Relaxed point defects in BeSi2Ni2 (P-3m1)

Each is one defect in a periodic cell, named by the atoms that it adds and removes. Nearby atoms may have rearranged, and its site needn't be the most stable one. Unless it was free, the lattice is the bulk crystal's, which may come from another functional.

One interstitial H atom (Be8HNi16Si16), relaxed in r2SCAN with the lattice free:
41
Lattice="3.7545 -6.5472 0.0259 0.0317 -0.0183 9.1149 -11.3334 6.5434 -9.1666" pbc="T T T"
Si -7.48 2.248 -6.176
Si -5.688 -1.082 -6.149
Ni -3.796 -2.174 -5.273
Ni -5.613 1.105 -5.283
Be -9.412 3.25 -4.582
Be -7.512 -0.029 -4.454
Ni -5.653 -1.102 -3.86
Ni -7.523 2.195 -3.87
Si -3.777 -2.185 -2.971
Si -5.645 1.086 -2.996
Si -0.005 -4.363 -1.583
Si -5.662 -1.097 -1.597
Si -1.894 -1.092 -1.585
Si -7.537 2.185 -1.611
Ni 1.878 -5.45 -0.709
Ni -3.778 -2.185 -0.704
Ni -0.003 -2.173 -0.707
Ni -5.655 1.088 -0.733
Be -1.898 -3.27 -0.001
Be -7.546 -0.009 -0.023
Be -3.773 0.004 -0.02
Be -9.425 3.265 -0.046
Ni -0.027 -4.35 0.7
Ni -5.677 -1.088 0.698
Ni -1.894 -1.076 0.711
Ni -7.551 2.176 0.685
Si 1.846 -5.432 1.551
Si -3.797 -2.174 1.568
Si 0.003 -2.184 1.589
Si -5.642 1.088 1.563
Si 0.044 -4.392 2.978
Si -1.889 -1.191 2.965
H 3.228 -6.23 3.242
Ni 1.994 -5.517 3.812
Ni 0.035 -2.237 3.858
Be -1.855 -3.295 4.581
Be -3.722 -0.019 4.559
Ni 0.049 -4.394 5.279
Ni -1.864 -1.127 5.271
Si 1.932 -5.482 6.147
Si 0.035 -2.199 6.145
